Relaxed surfaces of Ag3AsS4 (P-43m)

Miller indices refer to the conventional cell with roughly a = 5.5 Å. A slab's termination, or an adsorbate's site, needn't be the most stable one. Unless it was free, the lattice is the bulk crystal's, which may come from another functional.

A (100) slab with Cl added as an adsorbate (Ag12As4ClS16), relaxed in r2SCAN with the first 18 atoms held:
33
Lattice="5.6705 5.6705 0 -5.6705 5.6705 0 0 0 25.741" pbc="T T F"
Ag -2.835 5.67 7.151
Ag 2.835 5.67 7.151
S -0.983 1.417 7.446
S 0.983 4.253 7.446
S -0.983 7.088 7.446
S 0.983 9.924 7.446
Ag -2.835 2.835 8.604
Ag 2.835 2.835 8.604
As 0 0 8.824
As 0 5.67 8.824
S -1.387 4.477 10.066
S 4.284 4.477 10.066
S -4.284 6.864 10.066
S 1.387 6.864 10.066
Ag 0 2.835 11.365
Ag 0 8.506 11.365
Ag -2.835 5.67 11.876
Ag 2.835 5.67 11.876
S -1.212 1.428 13.121
S 1.211 9.915 13.121
S 1.207 4.332 13.169
S -1.206 7.008 13.169
As 5.666 5.668 14.35
As -0.002 5.668 14.468
Ag -2.84 8.497 14.525
Ag 2.829 8.497 14.608
S 4.253 4.675 15.637
S -4.261 6.656 15.642
S -1.203 4.43 15.816
S 1.192 6.904 15.823
Ag 0.803 3.29 16.661
Ag -0.819 8.037 16.664
Cl 2.829 2.833 18.057
